Relaxed crystal structures

Ba2NdBiO6 (P21/c), relaxed in r2SCAN:
{"group": "P2_1/n", "cell": {"a": 6.207, "b": 6.176, "c": 8.719, "beta": 89.66}, "sites": [["Ba", "4e", 0.0059, 0.5144, 0.2513], ["Nd", "2a", 0, 0, 0], ["Bi", "2d", 0, 0, 0.5], ["O", "4e", -0.0691, -0.0095, 0.2635], ["O", "4e", 0.2457, 0.2798, 0.0371], ["O", "4e", 0.2832, -0.2421, 0.0376]]}

Ra2NdBiO6 (C2/m), relaxed in r2SCAN:
{"group": "C2/m", "cell": {"a": 10.813, "b": 6.242, "c": 6.268, "beta": 125.33}, "sites": [["Ra", "4i", 0.2494, 0, 0.748], ["Nd", "2a", 0, 0, 0], ["Bi", "2d", 0, 0.5, 0.5], ["O", "4i", 0.2627, 0, 0.2224], ["O", "8j", 0.0209, 0.2616, 0.2841]]}

LiNd2BiO6 (P21/c), relaxed in r2SCAN:
{"group": "P2_1/n", "cell": {"a": 5.585, "b": 5.912, "c": 8.05, "beta": 91.42}, "sites": [["Nd", "4e", 0.022, 0.5667, 0.248], ["Li", "2a", 0, 0, 0], ["Bi", "2d", 0, 0, 0.5], ["O", "4e", -0.1181, -0.0457, 0.2536], ["O", "4e", 0.1972, 0.3097, 0.0562], ["O", "4e", 0.3122, -0.2043, 0.0637]]}

Cs2NdBiO5 (Imma), relaxed in r2SCAN:
{"group": "Imma", "cell": {"a": 6.62, "b": 16.874, "c": 7.001}, "sites": [["Cs", "8h", 0, 0.1185, 0.5156], ["Nd", "4a", 0, 0, 0], ["Bi", "4e", 0, 0.25, 0.0689], ["O", "4c", 0.25, 0.25, 0.25], ["O", "8g", 0.25, 0.0094, 0.25], ["O", "8h", 0, 0.1442, 0.9318]]}

Ra2NdBiO6 (I4/m), relaxed in r2SCAN:
{"group": "I4/m", "cell": {"a": 6.236, "c": 8.874}, "sites": [["Ra", "4d", 0, 0.5, 0.25], ["Nd", "2a", 0, 0, 0], ["Bi", "2b", 0, 0, 0.5], ["O", "4e", 0, 0, 0.2622], ["O", "8h", 0.2915, 0.2338, 0]]}

Ra2NdBiO6 (R-3m), relaxed in r2SCAN:
{"group": "R-3m", "cell": {"a": 6.344, "c": 31.505}, "sites": [["Ra", "6c", 0, 0, 0.1324], ["Ra", "6c", 0, 0, 0.2729], ["Nd", "6c", 0, 0, 0.4026], ["Bi", "3a", 0, 0, 0], ["Bi", "3b", 0, 0, 0.5], ["O", "18h", 0.1568, -0.1568, 0.4602], ["O", "18h", 0.1816, -0.1816, 0.6271]]}
